Relaxed point defects in NbLi3Mg2O6 (Fddd)

Each is one defect in a periodic cell, named by the atoms that it adds and removes. Nearby atoms may have rearranged, and its site needn't be the most stable one. Unless it was free, the lattice is the bulk crystal's, which may come from another functional.

One Nb vacancy (Li24Mg16Nb7O48, net moment 1 μB), relaxed in r2SCAN:
95
Lattice="0 -4.4004 -8.6958 5.7921 -8.8009 0 0 -22.0021 -8.6958" pbc="T T T"
O 5.645 -33.745 -15.217
Nb 3.526 -29.648 -15.203
O 3.603 -27.695 -15.197
O 0.436 -23.607 -15.179
Li 2.073 -27.103 -13.87
O 2.119 -21.138 -13.866
O 4.992 -29.594 -13.797
O 5.156 -25.428 -13.784
Li 4.975 -31.748 -13.745
Mg 5.04 -27.501 -13.695
Mg 2.116 -23.316 -13.75
O 2.261 -25.247 -13.646
Mg 0.721 -20.914 -12.385
Mg 3.66 -25.316 -12.329
O 3.665 -23.193 -12.268
O 0.653 -22.981 -12.279
Li 3.601 -21.08 -12.323
O 0.759 -18.826 -12.282
Li 0.714 -16.521 -12.283
O 3.62 -27.428 -12.209
O 2.201 -20.688 -10.966
O 5.085 -25.097 -10.856
Li 2.194 -23.221 -10.885
Nb 5.085 -23.11 -10.876
O 5.063 -21.113 -10.891
Nb 2.176 -18.714 -10.879
Li 5.056 -18.643 -10.914
Li 2.146 -14.322 -10.874
O 5.086 -29.9 -10.795
Li 5.072 -27.687 -10.824
O 2.206 -25.526 -10.79
O 2.145 -16.703 -10.847
O 0.68 -23.259 -9.48
O 3.671 -23.056 -9.483
Li 0.929 -21.016 -9.505
O 3.601 -18.827 -9.527
O 0.708 -14.391 -9.466
Mg 3.459 -12.157 -9.518
Li 0.691 -12.08 -9.483
O 0.755 -9.808 -9.468
O 3.596 -27.757 -9.424
Li 3.62 -25.136 -9.424
Mg 3.639 -20.939 -9.425
O 0.75 -18.628 -9.437
Li 3.588 -16.576 -9.425
Mg 0.724 -16.501 -9.368
O 3.672 -14.163 -9.434
Mg 0.714 -7.736 -9.371
O 2.2 -21.051 -8.122
Mg 5.004 -27.361 -8.033
Li 5.043 -23.079 -7.967
Mg 2.123 -22.991 -8
O 5.152 -20.811 -7.97
Mg 5.017 -18.733 -8.042
Mg 2.193 -14.274 -7.998
Li 2.167 -10.002 -7.97
O 5.016 -25.378 -7.906
Li 2.053 -19.204 -7.929
O 4.989 -16.659 -7.944
O 2.168 -16.334 -7.93
Li 5.059 -14.601 -7.928
O 2.207 -12.202 -7.892
O 2.17 -7.562 -7.914
O 3.533 -18.561 -6.576
O 0.686 -5.494 -6.552
Li 3.27 -20.94 -6.536
Nb 3.517 -16.574 -6.521
Li 0.669 -16.178 -6.529
O 3.598 -14.559 -6.516
O 0.711 -14.108 -6.518
Nb 0.66 -12.105 -6.524
O 0.678 -10.104 -6.531
O 3.576 -9.698 -6.539
Li 0.655 -7.947 -6.531
Li 3.513 -11.851 -6.434
O 5.082 -12.101 -5.215
Li 5.012 -18.756 -5.093
O 4.982 -16.422 -5.137
Mg 5.048 -14.298 -5.094
Li 2.198 -14.156 -5.096
O 2.126 -11.968 -5.11
O 2.163 -7.863 -5.125
Mg 2.133 -9.906 -5.027
Li 0.796 -3.321 -3.778
Mg 0.684 -7.688 -3.695
O 3.583 -14.082 -3.616
Mg 3.532 -12.046 -3.616
O 3.628 -9.993 -3.558
O 0.685 -9.798 -3.593
Li 3.581 -7.679 -3.619
O 0.747 -5.577 -3.587
O 5.051 -11.903 -2.206
Nb 5.085 -9.92 -2.17
O 2.114 -7.505 -2.226
Nb 2.159 -5.479 -2.205
